Relaxed structures: monolayer ZrSe2 on Ta(100)

The learned potential PET-MAD placed the sheet on the contact. DFT then relaxed the sheet and the contact's outer planes.

The sheet on a slab of the contact (Se14Ta40Zr7), relaxed in r2SCAN+rVV10:
61
Lattice="0 6.5685 0 -13.2731 -3.2842 0 0 0 25.665" pbc="T T F"
Ta -9.955 0 7.032
Ta -6.636 0 7.032
Ta -3.318 0 7.032
Ta 0 0 7.032
Ta -9.955 3.284 7.032
Ta -6.636 3.284 7.032
Ta -3.318 3.284 7.032
Ta 0 3.284 7.032
Ta -11.614 -1.642 8.459
Ta -8.296 -1.642 8.459
Ta -11.614 1.642 8.459
Ta -8.296 1.642 8.459
Ta -4.977 1.642 8.459
Ta -1.659 1.642 8.459
Ta -4.977 4.926 8.459
Ta -1.659 4.926 8.459
Ta -9.955 0 10.125
Ta -6.636 0 10.125
Ta -3.318 0 10.125
Ta 0 0 10.125
Ta -9.955 3.284 10.125
Ta -6.636 3.284 10.125
Ta -3.318 3.284 10.125
Ta 0 3.284 10.125
Ta -11.607 -1.616 11.816
Ta -8.302 -1.617 11.816
Ta -11.607 1.642 11.802
Ta -8.302 1.642 11.802
Ta -4.983 1.621 11.783
Ta -1.633 1.639 11.753
Ta -5.004 4.923 11.753
Ta -1.655 4.905 11.782
Ta -3.299 -0.036 13.238
Ta -3.338 3.249 13.24
Ta -13.242 3.291 13.331
Ta -6.669 3.29 13.336
Ta -6.629 0.044 13.44
Ta -9.954 3.284 13.414
Ta -0.005 3.331 13.438
Ta -9.953 0.085 13.504
Se -1.902 1.621 14.693
Se -4.735 4.906 14.693
Se -11.669 -1.651 14.85
Se -8.242 -1.65 14.853
Se -6.518 1.722 15.362
Se -0.121 5.009 15.358
Se -9.955 1.714 15.492
Zr -4.145 0.734 16.17
Zr -2.487 4.012 16.174
Zr -11.762 0.371 16.947
Zr -0.236 0.653 16.863
Zr -6.406 3.938 16.864
Zr -9.96 4.044 16.918
Zr -8.155 0.374 16.953
Se -2.446 -0.419 17.866
Se -4.195 2.867 17.867
Se -5.904 -0.386 18.09
Se -0.734 2.896 18.094
Se -11.829 2.757 18.453
Se -8.086 2.76 18.454
Se -9.959 -0.483 18.657

The sheet on a slab of the contact (Se14Ta48Zr7), relaxed in r2SCAN+rVV10:
69
Lattice="0 6.5685 0 -13.2731 -3.2842 0 0 0 27.3209" pbc="T T F"
Ta -11.614 -1.642 7.036
Ta -8.296 -1.642 7.036
Ta -11.614 1.642 7.036
Ta -8.296 1.642 7.036
Ta -4.977 1.642 7.036
Ta -1.659 1.642 7.036
Ta -4.977 4.926 7.036
Ta -1.659 4.926 7.036
Ta -9.955 0 8.473
Ta -6.636 0 8.473
Ta -3.318 0 8.473
Ta 0 0 8.473
Ta -9.955 3.284 8.473
Ta -6.636 3.284 8.473
Ta -3.318 3.284 8.473
Ta 0 3.284 8.473
Ta -11.614 -1.642 10.107
Ta -8.296 -1.642 10.107
Ta -11.614 1.642 10.107
Ta -8.296 1.642 10.107
Ta -4.977 1.642 10.107
Ta -1.659 1.642 10.107
Ta -4.977 4.926 10.107
Ta -1.659 4.926 10.107
Ta -9.955 0 11.828
Ta -6.636 0 11.828
Ta -3.318 0 11.828
Ta 0 0 11.828
Ta -9.955 3.284 11.828
Ta -6.636 3.284 11.828
Ta -3.318 3.284 11.828
Ta 0 3.284 11.828
Ta -11.615 -1.667 13.42
Ta -8.274 -1.654 13.389
Ta -11.635 1.631 13.389
Ta -8.293 1.618 13.42
Ta -4.976 1.643 13.45
Ta -4.972 4.947 13.449
Ta -1.666 4.947 13.449
Ta -1.662 1.642 13.451
Ta -9.968 -0.049 14.901
Ta -9.941 3.235 14.905
Ta -6.612 3.289 14.998
Ta -0.024 3.286 14.995
Ta -13.259 -3.257 15.079
Ta -6.651 0.029 15.078
Ta -3.318 0.08 15.128
Ta -3.321 3.289 15.06
Se -8.531 -1.684 16.354
Se -11.38 1.596 16.353
Se -5.022 4.91 16.515
Se -1.615 4.907 16.509
Se -13.167 -1.586 17.015
Se -6.745 1.696 17.019
Se -3.32 1.701 17.14
Zr -10.796 -2.585 17.83
Zr -9.127 0.711 17.826
Zr -13.052 0.629 18.527
Zr -6.857 3.907 18.534
Zr -5.092 0.348 18.616
Zr -1.543 0.336 18.602
Zr -3.311 4.033 18.602
Se -10.832 -0.444 19.512
Se -9.079 2.843 19.516
Se -7.363 -0.408 19.734
Se -12.55 2.876 19.74
Se -5.183 2.73 20.122
Se -1.448 2.726 20.116
Se -3.316 -0.502 20.356
